Relaxed structures from a DFT study of a neutral Sn atom on Si's site in H-covered Si(001)-2×1

They can include metastable forms, forms that only their symmetry keeps from distorting, and reference structures, such as a clean host or a free molecule. Many lattices were held, and may come from another functional. Learned potentials proposed many of the starting structures, and made any amorphous part.

A slab (48 H, 223 Si and 1 Sn atoms), relaxed in r2SCAN+rVV10 with the first 64 atoms held:
272
Lattice="15.3748 0 0 0 15.3748 0 0 0 32.5" pbc="T T F"
H 1.133 1.922 6
H 2.711 1.922 6
H 4.977 1.922 6
H 6.554 1.922 6
H 8.82 1.922 6
H 10.398 1.922 6
H 12.664 1.922 6
H 14.242 1.922 6
H 1.133 5.766 6
H 2.711 5.766 6
H 4.977 5.766 6
H 6.554 5.766 6
H 8.82 5.766 6
H 10.398 5.766 6
H 12.664 5.766 6
H 14.242 5.766 6
H 1.133 9.609 6
H 2.711 9.609 6
H 4.977 9.609 6
H 6.554 9.609 6
H 8.82 9.609 6
H 10.398 9.609 6
H 12.664 9.609 6
H 14.242 9.609 6
H 1.133 13.453 6
H 2.711 13.453 6
H 4.977 13.453 6
H 6.554 13.453 6
H 8.82 13.453 6
H 10.398 13.453 6
H 12.664 13.453 6
H 14.242 13.453 6
Si 0 1.922 6.968
Si 3.844 1.922 6.968
Si 7.687 1.922 6.968
Si 11.531 1.922 6.968
Si 0 5.766 6.968
Si 3.844 5.766 6.968
Si 7.687 5.766 6.968
Si 11.531 5.766 6.968
Si 0 9.609 6.968
Si 3.844 9.609 6.968
Si 7.687 9.609 6.968
Si 11.531 9.609 6.968
Si 0 13.453 6.968
Si 3.844 13.453 6.968
Si 7.687 13.453 6.968
Si 11.531 13.453 6.968
Si 0 0 8.327
Si 3.844 0 8.327
Si 7.687 0 8.327
Si 11.531 0 8.327
Si 0 3.844 8.327
Si 3.844 3.844 8.327
Si 7.687 3.844 8.327
Si 11.531 3.844 8.327
Si 0 7.687 8.327
Si 3.844 7.687 8.327
Si 7.687 7.687 8.327
Si 11.531 7.687 8.327
Si 0 11.531 8.327
Si 3.844 11.531 8.327
Si 7.687 11.531 8.327
Si 11.531 11.531 8.327
Si 5.766 -0.001 9.687
Si 9.609 -0.001 9.68
Si 1.921 3.843 9.679
Si 5.765 3.843 9.687
Si 9.609 3.843 9.68
Si 13.454 3.843 9.686
Si 1.921 7.688 9.679
Si 5.765 7.688 9.687
Si 9.609 7.688 9.681
Si 13.454 7.688 9.686
Si 1.92 11.536 9.677
Si 5.766 11.532 9.687
Si 9.609 11.532 9.68
Si 13.455 11.535 9.684
Si 1.92 15.371 9.677
Si 13.455 15.37 9.684
Si 1.915 1.916 11.026
Si 5.765 1.92 11.046
Si 9.609 1.921 11.034
Si 13.46 1.916 11.038
Si 1.921 5.765 11.032
Si 5.764 5.766 11.046
Si 9.61 5.766 11.035
Si 13.455 5.766 11.045
Si 1.916 9.616 11.026
Si 5.765 9.611 11.046
Si 9.609 9.611 11.034
Si 13.459 9.615 11.039
Si 1.922 13.453 11.036
Si 5.766 13.453 11.049
Si 9.608 13.453 11.037
Si 13.453 13.452 11.049
Si 0.008 1.919 12.398
Si 3.826 1.91 12.384
Si 7.694 1.922 12.4
Si 11.534 1.91 12.384
Si 0.008 5.765 12.4
Si 3.834 5.766 12.396
Si 7.694 5.766 12.397
Si 11.527 5.766 12.396
Si 0.008 9.612 12.398
Si 3.826 9.623 12.384
Si 7.694 9.61 12.4
Si 11.534 9.621 12.384
Si 0.008 13.453 12.401
Si 3.837 13.453 12.402
Si 7.694 13.453 12.403
Si 11.523 13.453 12.401
Si 3.814 3.827 13.733
Si 11.535 3.828 13.734
Si 3.814 7.706 13.733
Si 11.536 7.704 13.735
Si 0.011 -0.001 13.76
Si 3.831 0 13.759
Si 7.698 0.001 13.762
Si 11.521 0 13.759
Si 0.011 3.841 13.757
Si 7.697 3.846 13.757
Si 0.012 7.69 13.757
Si 7.698 7.685 13.757
Si 0.011 11.531 13.76
Si 3.831 11.532 13.76
Si 7.698 11.53 13.762
Si 11.521 11.531 13.759
Si 1.921 0 15.143
Si 5.764 0.002 15.097
Si 9.609 0.001 15.143
Si 13.453 -0.001 15.096
Si 1.919 3.842 15.141
Si 5.739 3.821 15.061
Si 9.632 3.824 15.11
Si 13.454 3.841 15.092
Si 1.92 7.689 15.14
Si 5.74 7.712 15.061
Si 9.632 7.708 15.11
Si 13.454 7.69 15.092
Si 1.921 11.532 15.144
Si 5.764 11.531 15.097
Si 9.61 11.53 15.143
Si 13.453 11.532 15.096
Si 5.621 5.767 16.338
Si 5.76 1.924 16.449
Si 13.452 1.922 16.444
Si 9.746 5.766 16.412
Si 13.474 5.766 16.442
Si 5.761 9.609 16.449
Si 13.452 9.61 16.445
Si 5.764 13.454 16.448
Si 13.452 13.453 16.447
Si 1.92 1.922 16.511
Si 9.608 1.924 16.512
Si 1.903 5.766 16.512
Si 1.919 9.61 16.511
Si 9.609 9.608 16.513
Si 1.92 13.453 16.512
Si 9.608 13.453 16.511
Si 3.874 1.92 17.84
Si 7.649 1.885 17.842
Si 11.565 1.92 17.836
Si 15.339 1.921 17.836
Si 3.842 5.766 17.838
Sn 7.646 5.765 17.837
Si 11.604 5.766 17.834
Si 15.34 5.766 17.84
Si 3.874 9.612 17.839
Si 7.65 9.647 17.841
Si 11.565 9.612 17.835
Si 15.339 9.61 17.837
Si 3.877 13.454 17.839
Si 7.652 13.452 17.839
Si 11.564 13.453 17.837
Si 15.339 13.453 17.839
Si 3.89 0 19.2
Si 11.577 0 19.195
Si 15.324 0.001 19.197
Si 3.893 3.841 19.198
Si 11.576 3.841 19.193
Si 15.324 3.842 19.197
Si 3.893 7.692 19.198
Si 11.576 7.691 19.193
Si 15.325 7.69 19.198
Si 3.89 11.534 19.199
Si 11.577 11.532 19.196
Si 15.324 11.531 19.197
Si 7.636 11.55 19.203
Si 7.635 15.355 19.202
Si 7.632 3.704 19.302
Si 7.632 7.828 19.302
Si 1.919 0.001 20.457
Si 9.609 0 20.458
Si 1.921 3.842 20.456
Si 9.626 3.821 20.487
Si 1.921 7.691 20.457
Si 9.626 7.713 20.487
Si 1.919 11.533 20.456
Si 9.61 11.532 20.459
Si 13.449 0 20.651
Si 5.74 3.816 20.694
Si 13.448 3.841 20.651
Si 5.74 7.716 20.694
Si 13.448 7.689 20.652
Si 5.759 11.534 20.661
Si 13.449 11.529 20.652
Si 5.76 15.373 20.661
Si 1.922 1.921 21.78
Si 9.628 1.906 21.804
Si 1.919 5.766 21.775
Si 9.602 5.767 21.777
Si 1.922 9.613 21.78
Si 9.629 9.627 21.805
Si 1.916 13.454 21.778
Si 9.609 13.454 21.778
Si 13.446 5.765 22.045
Si 13.445 13.452 22.045
Si 5.747 1.904 22.085
Si 13.448 1.92 22.051
Si 5.763 5.766 22.057
Si 5.747 9.629 22.085
Si 13.448 9.61 22.053
Si 5.757 13.453 22.06
Si 0.108 1.921 23.275
Si 3.714 1.911 23.303
Si 7.801 1.916 23.288
Si 11.43 1.911 23.306
Si 0.106 5.766 23.272
Si 3.724 5.766 23.281
Si 7.798 5.766 23.283
Si 11.413 5.766 23.275
Si 0.109 9.611 23.275
Si 3.715 9.622 23.303
Si 7.801 9.616 23.288
Si 11.43 9.621 23.308
Si 0.101 13.452 23.272
Si 3.718 13.452 23.287
Si 7.8 13.453 23.28
Si 11.416 13.452 23.28
Si 0.708 3.845 24.494
Si 3.113 3.846 24.503
Si 8.405 3.843 24.5
Si 10.811 3.845 24.5
Si 0.708 7.687 24.494
Si 3.113 7.686 24.503
Si 8.405 7.689 24.501
Si 10.81 7.686 24.502
Si 0.697 11.535 24.499
Si 3.1 11.54 24.515
Si 8.408 11.536 24.508
Si 10.815 11.542 24.517
Si 0.697 15.371 24.498
Si 3.099 15.366 24.513
Si 8.408 15.37 24.507
Si 10.815 15.364 24.515
H 0.166 3.846 25.885
H 7.871 3.846 25.894
H 3.644 3.854 25.898
H 11.343 3.86 25.895
H 0.167 7.685 25.885
H 3.644 7.68 25.898
H 7.871 7.685 25.895
H 11.343 7.672 25.896
H 0.148 11.534 25.887
H 3.633 11.546 25.909
H 7.869 11.543 25.9
H 11.346 11.566 25.912
H 11.346 15.341 25.91
H 0.147 15.371 25.885
H 3.631 15.359 25.908
H 7.869 15.361 25.899

A slab (48 H, 223 Si and 1 Sn atoms), relaxed in r2SCAN+rVV10 with the first 64 atoms held:
272
Lattice="15.3748 0 0 0 15.3748 0 0 0 32.5" pbc="T T F"
H 1.133 1.922 6
H 2.711 1.922 6
H 4.977 1.922 6
H 6.554 1.922 6
H 8.82 1.922 6
H 10.398 1.922 6
H 12.664 1.922 6
H 14.242 1.922 6
H 1.133 5.766 6
H 2.711 5.766 6
H 4.977 5.766 6
H 6.554 5.766 6
H 8.82 5.766 6
H 10.398 5.766 6
H 12.664 5.766 6
H 14.242 5.766 6
H 1.133 9.609 6
H 2.711 9.609 6
H 4.977 9.609 6
H 6.554 9.609 6
H 8.82 9.609 6
H 10.398 9.609 6
H 12.664 9.609 6
H 14.242 9.609 6
H 1.133 13.453 6
H 2.711 13.453 6
H 4.977 13.453 6
H 6.554 13.453 6
H 8.82 13.453 6
H 10.398 13.453 6
H 12.664 13.453 6
H 14.242 13.453 6
Si 0 1.922 6.968
Si 3.844 1.922 6.968
Si 7.687 1.922 6.968
Si 11.531 1.922 6.968
Si 0 5.766 6.968
Si 3.844 5.766 6.968
Si 7.687 5.766 6.968
Si 11.531 5.766 6.968
Si 0 9.609 6.968
Si 3.844 9.609 6.968
Si 7.687 9.609 6.968
Si 11.531 9.609 6.968
Si 0 13.453 6.968
Si 3.844 13.453 6.968
Si 7.687 13.453 6.968
Si 11.531 13.453 6.968
Si 0 0 8.327
Si 3.844 0 8.327
Si 7.687 0 8.327
Si 11.531 0 8.327
Si 0 3.844 8.327
Si 3.844 3.844 8.327
Si 7.687 3.844 8.327
Si 11.531 3.844 8.327
Si 0 7.687 8.327
Si 3.844 7.687 8.327
Si 7.687 7.687 8.327
Si 11.531 7.687 8.327
Si 0 11.531 8.327
Si 3.844 11.531 8.327
Si 7.687 11.531 8.327
Si 11.531 11.531 8.327
Si 1.922 -0.001 9.682
Si 5.765 0 9.688
Si 9.61 0 9.682
Si 13.453 0 9.688
Si 1.922 3.844 9.683
Si 5.757 3.831 9.676
Si 9.618 3.83 9.67
Si 13.453 3.845 9.689
Si 1.922 7.687 9.684
Si 5.767 7.688 9.688
Si 9.608 7.687 9.682
Si 13.453 7.688 9.69
Si 1.922 11.53 9.683
Si 5.757 11.545 9.676
Si 9.618 11.544 9.67
Si 13.453 11.53 9.689
Si 1.922 1.921 11.038
Si 9.61 1.918 11.041
Si 13.453 1.922 11.049
Si 5.747 5.746 11.025
Si 9.628 5.746 11.014
Si 1.922 5.765 11.04
Si 1.922 9.609 11.04
Si 5.747 9.629 11.025
Si 9.628 9.629 11.014
Si 1.922 13.453 11.038
Si 9.61 13.456 11.041
Si 13.454 13.453 11.049
Si 5.765 1.919 11.052
Si 13.453 5.766 11.052
Si 13.453 9.609 11.052
Si 5.765 13.457 11.052
Si 7.694 5.63 12.312
Si 7.694 9.745 12.312
Si 0.007 1.921 12.403
Si 3.836 1.921 12.404
Si 7.694 1.901 12.406
Si 11.526 1.921 12.404
Si 0.007 5.766 12.405
Si 3.837 5.764 12.408
Si 11.524 5.764 12.409
Si 0.007 9.609 12.406
Si 3.837 9.612 12.408
Si 11.524 9.612 12.408
Si 0.007 13.452 12.403
Si 3.836 13.455 12.404
Si 7.695 13.473 12.407
Si 11.526 13.454 12.404
Si 0.011 0 13.763
Si 3.832 0.001 13.765
Si 7.698 0 13.771
Si 11.522 0 13.764
Si 0.011 3.842 13.763
Si 3.829 3.842 13.765
Si 7.698 3.806 13.766
Si 11.524 3.841 13.765
Si 0.011 7.687 13.766
Si 3.793 7.688 13.768
Sn 7.702 7.687 13.777
Si 11.559 7.689 13.77
Si 0.011 11.531 13.764
Si 3.83 11.534 13.765
Si 11.524 11.534 13.765
Si 7.698 11.568 13.766
Si 1.921 0 15.147
Si 5.763 0 15.104
Si 9.612 0.001 15.149
Si 13.454 0 15.101
Si 1.919 3.843 15.148
Si 5.761 3.845 15.101
Si 9.614 3.845 15.146
Si 13.455 3.842 15.103
Si 13.474 7.688 15.107
Si 1.92 11.532 15.148
Si 5.761 11.531 15.101
Si 9.614 11.531 15.147
Si 13.455 11.532 15.103
Si 1.902 7.687 15.152
Si 5.623 7.688 15.207
Si 9.753 7.688 15.257
Si 1.92 1.921 16.516
Si 5.762 1.924 16.453
Si 9.612 1.923 16.517
Si 13.454 1.921 16.452
Si 5.74 5.744 16.487
Si 1.919 5.762 16.52
Si 13.456 5.762 16.455
Si 1.919 9.612 16.52
Si 5.74 9.632 16.487
Si 13.456 9.613 16.456
Si 1.92 13.454 16.516
Si 5.762 13.452 16.453
Si 9.612 13.453 16.517
Si 13.454 13.454 16.452
Si 9.637 5.742 16.553
Si 9.637 9.633 16.553
Si 3.874 1.921 17.845
Si 7.653 1.923 17.84
Si 11.568 1.921 17.845
Si 15.34 1.921 17.844
Si 7.654 5.768 17.845
Si 15.341 5.762 17.848
Si 7.654 9.609 17.845
Si 15.341 9.612 17.847
Si 3.874 13.453 17.845
Si 7.653 13.453 17.84
Si 11.568 13.453 17.845
Si 15.34 13.454 17.844
Si 3.86 5.747 17.87
Si 11.585 5.746 17.87
Si 3.86 9.627 17.87
Si 11.585 9.628 17.87
Si 3.889 0 19.202
Si 7.638 0.001 19.199
Si 11.581 0 19.203
Si 15.325 0 19.203
Si 3.879 3.83 19.221
Si 7.639 3.843 19.201
Si 11.592 3.83 19.221
Si 15.325 3.84 19.207
Si 3.887 7.687 19.206
Si 7.639 7.688 19.204
Si 11.584 7.687 19.206
Si 15.325 7.687 19.203
Si 3.879 11.544 19.221
Si 7.638 11.532 19.202
Si 11.592 11.544 19.221
Si 15.325 11.535 19.206
Si 1.92 -0.001 20.462
Si 9.608 0 20.457
Si 1.913 3.835 20.474
Si 9.609 3.842 20.46
Si 1.918 7.687 20.463
Si 9.611 7.688 20.459
Si 1.912 11.538 20.474
Si 9.609 11.534 20.46
Si 5.764 -0.001 20.656
Si 13.453 0 20.662
Si 5.764 3.841 20.659
Si 13.46 3.835 20.673
Si 5.763 7.687 20.658
Si 13.454 7.687 20.663
Si 5.764 11.533 20.659
Si 13.46 11.539 20.672
Si 1.915 1.914 21.791
Si 9.607 1.92 21.78
Si 1.918 5.764 21.783
Si 9.61 5.765 21.778
Si 1.918 9.609 21.783
Si 9.61 9.611 21.778
Si 1.915 13.459 21.79
Si 9.607 13.455 21.78
Si 5.764 1.92 22.054
Si 13.455 1.915 22.066
Si 5.763 5.764 22.052
Si 13.453 5.764 22.058
Si 5.763 9.609 22.053
Si 13.453 9.609 22.058
Si 5.764 13.454 22.054
Si 13.456 13.459 22.066
Si 0.112 1.914 23.297
Si 3.73 1.919 23.284
Si 7.798 1.919 23.281
Si 11.415 1.919 23.283
Si 0.111 5.764 23.287
Si 3.729 5.764 23.281
Si 7.799 5.765 23.277
Si 11.416 5.764 23.281
Si 0.111 9.607 23.286
Si 3.729 9.608 23.281
Si 7.799 9.609 23.277
Si 11.416 9.61 23.281
Si 0.112 13.457 23.296
Si 3.73 13.452 23.284
Si 7.798 13.453 23.281
Si 11.415 13.453 23.283
Si 8.403 -0.001 24.502
Si 10.807 -0.001 24.503
Si 0.719 3.842 24.505
Si 3.124 3.842 24.501
Si 8.403 3.843 24.497
Si 10.807 3.843 24.499
Si 0.718 7.685 24.504
Si 3.123 7.686 24.5
Si 8.403 7.687 24.496
Si 10.808 7.687 24.498
Si 0.718 11.529 24.504
Si 3.123 11.529 24.501
Si 8.403 11.53 24.497
Si 10.808 11.531 24.5
Si 0.723 15.373 24.519
Si 3.128 15.373 24.507
H 11.344 -0.001 25.895
H 0.186 3.845 25.899
H 3.663 3.844 25.892
H 7.865 3.845 25.889
H 11.343 3.844 25.892
H 0.184 7.686 25.898
H 3.662 7.687 25.892
H 7.866 7.687 25.888
H 11.344 7.687 25.891
H 0.184 11.525 25.898
H 3.661 11.528 25.893
H 7.866 11.528 25.89
H 11.343 11.53 25.893
H 0.191 15.373 25.913
H 3.672 15.373 25.897
H 7.864 15.373 25.894
